Relaxed surfaces of PbSiCu2S4 (P3121)

Miller indices refer to the conventional cell with roughly a = 6.1 Å, c = 15.2 Å. A slab's termination, or an adsorbate's site, needn't be the most stable one. Unless it was free, the lattice is the bulk crystal's, which may come from another functional.

A (0001) slab (12 Cu, 6 Pb, 24 S and 6 Si atoms), relaxed in r2SCAN+rVV10 with the first 18 atoms held:
48
Lattice="6.0227 0 0 0 10.4317 0 0 0 29.5018" pbc="T T F"
Pb 3.243 0 12.237
Pb 0.232 5.216 12.237
S 1.624 2.531 13.074
S 4.635 7.747 13.074
Cu 3.794 3.014 13.568
Cu 0.783 8.23 13.568
S 4.756 1.215 14.709
S 1.745 6.431 14.709
Si 0.85 1.472 14.751
S 4.697 4.727 14.793
Si 3.861 6.688 14.751
S 1.686 9.943 14.793
Cu 0.713 4.793 15.934
Cu 3.724 10.009 15.934
S 1.38 2.672 16.428
S 4.392 7.888 16.428
Pb 4.401 2.809 17.265
Pb 1.39 8.024 17.265
Pb 4.16 7.462 7.673
S 4.455 2.676 7.941
S 1.4 7.821 7.948
Cu 3.893 0.812 9.02
Cu 0.868 5.933 9.036
Si 3.834 3.693 9.608
S 4.791 9.26 9.64
S 1.714 0.549 9.657
S 4.693 5.75 9.702
Si 0.94 9.025 9.673
S 1.757 4.079 9.852
Cu 0.756 2.245 10.836
Cu 3.8 7.488 10.922
S 4.632 2.752 11.381
S 1.615 7.924 11.37
S 3.096 0.19 18.119
S 0.009 5.333 18.15
Cu 1.544 1.783 18.566
Cu 4.603 7.022 18.658
S 2.631 3.581 19.744
S 5.645 1.742 19.804
S 2.627 6.985 19.808
S 5.656 8.763 19.753
Si 4.347 10.408 19.847
Si 1.303 5.329 19.866
Cu 4.751 3.83 20.386
Cu 1.729 8.972 20.496
S 3.087 10.406 21.546
S 0.14 5.08 21.593
Pb 1.425 2.3 21.825

A (01-12) slab (18 Cu, 9 Pb, 36 S and 9 Si atoms), relaxed in r2SCAN+rVV10:
72
Lattice="6.0227 0 0 0 18.3379 0 0 0 26.7675" pbc="T T F"
S 4.976 0.949 7.264
S 1.763 3.143 7.368
S 5.475 13.042 7.524
S 4.426 6.804 7.871
Si 0.749 1.525 8.103
Cu 5.914 8.293 8.148
S 3.152 15.681 8.126
Cu 3.647 2.477 8.294
Pb 4.214 10.617 8.435
Cu 1.1 12.242 8.744
S 1.244 9.89 8.759
Si 4.356 14.153 8.939
Pb 0.201 5.239 9.151
S 1.62 0.114 9.375
Pb 4.474 17.652 9.645
S 2.96 12.741 9.868
Cu 1.699 15.865 9.869
Cu 3.945 7.311 10.013
S 4.776 2.792 10.2
S 5.68 15.007 10.414
Cu 0.68 1.698 10.669
Si 0.872 9.223 10.782
S 1.728 7.278 10.851
S 4.777 9.287 11.059
Cu 3.767 11.294 11.494
S 1.835 3.66 11.574
S 4.683 5.861 11.797
Si 3.939 3.867 11.863
S 2.696 16.262 11.924
Cu 0.868 5.645 12.322
S 1.727 10.433 12.294
Cu 4.635 15.205 12.512
S 0.107 0.313 12.574
Pb 1.391 13.568 12.586
S 4.493 12.883 12.993
Pb 3.267 8.001 13.384
Si 1.423 17.17 13.384
S 4.493 3.12 13.775
Pb 1.391 2.435 14.181
S 0.107 15.69 14.193
Cu 4.635 0.798 14.255
Cu 0.868 10.357 14.445
S 1.727 5.569 14.473
S 2.696 18.079 14.844
Si 3.939 12.136 14.905
S 4.683 10.142 14.97
S 1.835 12.342 15.193
Cu 3.767 4.708 15.274
S 4.777 6.716 15.709
S 1.728 8.725 15.916
Si 0.872 6.78 15.985
Cu 0.68 14.304 16.098
S 5.68 0.996 16.353
S 4.776 13.21 16.568
Cu 3.945 8.692 16.755
Cu 1.699 0.138 16.898
S 2.96 3.262 16.9
Pb 4.474 16.689 17.122
S 1.62 15.889 17.392
Pb 0.201 10.764 17.616
Si 4.356 1.85 17.829
Cu 1.1 3.761 18.024
S 1.244 6.113 18.008
Pb 4.214 5.386 18.333
Cu 3.647 13.526 18.473
S 3.152 0.322 18.642
Cu 5.914 7.71 18.619
Si 0.749 14.477 18.664
S 4.426 9.199 18.896
S 5.475 2.961 19.244
S 1.763 12.86 19.399
S 4.976 15.053 19.503

A (10-12) slab (18 Cu, 9 Pb, 36 S and 9 Si atoms), relaxed in r2SCAN+rVV10:
72
Lattice="6.0227 0 0 0 18.3379 0 0 0 27.2718" pbc="T T F"
S 1.775 12.722 7.537
S 1.317 16.362 7.726
S 0.154 4.411 7.757
S 2.794 6.56 7.928
Cu 3.271 16.964 8.4
Cu 0.636 2.521 8.551
Cu 4.561 5.583 8.821
Pb 4.074 9.064 8.91
S 4.843 11.825 8.938
S 1.368 9.556 9.006
Si 1.467 5.474 9.099
Si 0.943 11.645 9.093
Pb 3.153 14.15 9.284
Si 0.826 17.246 9.549
S 1.587 0.944 9.567
S 4.739 17.388 9.899
Pb 4.361 1.923 10.064
S 0.095 6.588 10.352
S 2.591 4.302 10.564
Cu 0.772 8.772 11.034
Cu 3.904 11.712 11.044
S 1.701 12.316 11.018
Cu 4.527 5.233 11.349
S 1.586 16.308 11.313
Cu 1.498 2.383 11.423
S 4.741 9.66 11.659
Cu 3.628 17.159 11.907
Cu 0.861 14.256 11.985
S 4.706 13.598 12.186
S 5.65 3.362 12.269
S 3.066 1.068 12.545
Pb 1.322 5.88 13.039
S 1.784 8.755 13.113
Si 3.905 8.593 13.307
S 4.422 6.519 13.353
Si 4.365 2.335 13.636
Pb 0.253 11.504 13.636
S 4.422 16.489 13.919
Si 3.905 14.415 13.965
S 1.784 14.253 14.159
Pb 1.322 17.128 14.233
S 3.066 3.602 14.727
S 5.65 1.308 15.003
S 4.706 9.41 15.086
Cu 0.861 8.752 15.286
Cu 3.628 5.85 15.365
S 4.741 13.348 15.612
Cu 1.498 2.287 15.849
Cu 4.527 17.775 15.923
S 1.586 6.7 15.959
Cu 3.904 11.296 16.227
Cu 0.772 14.236 16.238
S 1.701 10.693 16.254
S 2.591 0.368 16.708
S 0.095 16.42 16.92
Pb 4.361 2.748 17.208
S 4.739 5.62 17.373
S 1.587 3.726 17.705
Si 0.826 5.762 17.723
Pb 3.153 8.858 17.988
Si 0.943 11.363 18.179
Si 1.467 17.534 18.173
S 4.843 11.183 18.334
S 1.368 13.452 18.266
Pb 4.074 13.944 18.362
Cu 4.561 17.426 18.451
Cu 0.636 2.149 18.721
Cu 3.271 6.044 18.872
S 2.794 16.448 19.344
S 0.154 0.26 19.515
S 1.317 6.647 19.546
S 1.775 10.286 19.735

A (0001) slab (24 Cu, 12 Pb, 48 S and 12 Si atoms), relaxed in r2SCAN+rVV10 with the first 54 atoms held:
96
Lattice="6.0227 0 0 0 10.4317 0 0 0 44.5836" pbc="T T F"
S 4.756 1.215 14.709
S 1.745 6.431 14.709
Si 0.85 1.472 14.751
S 4.697 4.727 14.793
Si 3.861 6.688 14.751
S 1.686 9.943 14.793
Cu 0.713 4.793 15.934
Cu 3.724 10.009 15.934
S 1.38 2.672 16.428
S 4.392 7.888 16.428
Pb 4.401 2.809 17.265
Pb 1.39 8.024 17.265
S 3.018 0.141 18.101
S 0.007 5.357 18.101
Cu 1.515 1.779 18.595
Cu 4.527 6.995 18.595
S 2.592 3.511 19.736
S 5.603 8.727 19.736
Si 4.323 0 19.778
S 5.603 1.704 19.82
Si 1.312 5.216 19.778
S 2.592 6.92 19.82
Cu 4.527 3.437 20.961
Cu 1.515 8.653 20.961
S 0.007 5.075 21.455
S 3.018 10.291 21.455
Pb 1.39 2.407 22.292
Pb 4.401 7.623 22.292
S 4.392 2.544 23.128
S 1.38 7.76 23.128
Cu 3.724 0.423 23.622
Cu 0.713 5.638 23.622
S 1.686 0.489 24.764
Si 3.861 3.744 24.805
S 1.745 4.001 24.847
S 4.697 5.705 24.764
Si 0.85 8.96 24.805
S 4.756 9.216 24.847
Cu 0.783 2.202 25.989
Cu 3.794 7.418 25.989
S 4.635 2.684 26.483
S 1.624 7.9 26.483
Pb 3.243 0 27.319
Pb 0.232 5.216 27.319
S 1.624 2.531 28.156
S 4.635 7.747 28.156
Cu 3.794 3.014 28.65
Cu 0.783 8.23 28.65
S 4.756 1.215 29.791
Si 0.85 1.472 29.833
S 1.745 6.431 29.791
Si 3.861 6.688 29.833
S 4.697 4.727 29.874
S 1.686 9.943 29.874
Pb 4.193 7.379 7.711
S 1.419 7.776 7.946
S 4.491 2.684 7.954
Cu 3.929 0.799 9.002
Cu 0.875 5.926 9.083
S 1.738 0.513 9.598
Si 3.873 3.69 9.629
S 4.805 9.237 9.626
Si 0.95 8.992 9.657
S 4.726 5.733 9.796
S 1.79 4.065 9.862
Cu 0.74 2.203 10.7
Cu 3.816 7.503 10.957
S 4.656 2.693 11.379
S 1.618 7.906 11.365
Pb 3.163 10.426 12.245
Pb 0.368 5.015 12.318
S 1.638 2.477 13.046
S 4.631 7.793 13.1
Cu 3.813 3.005 13.537
Cu 0.788 8.218 13.553
Cu 3.712 9.972 31.016
Cu 0.692 4.856 31.082
S 1.362 2.707 31.495
S 4.389 7.864 31.526
Pb 4.286 2.784 32.17
Pb 1.337 7.983 32.453
S 3.056 0.163 33.181
S 5.997 5.334 33.262
Cu 1.554 1.798 33.625
Cu 4.559 7.022 33.769
S 5.615 1.751 34.798
S 2.606 3.572 34.824
S 2.604 6.976 34.943
S 5.628 8.768 34.856
Si 4.326 10.428 34.903
Si 1.281 5.31 34.971
Cu 4.746 3.815 35.417
Cu 1.703 8.979 35.599
S 3.076 10.429 36.609
S 0.096 5.064 36.68
Pb 1.342 2.279 36.871
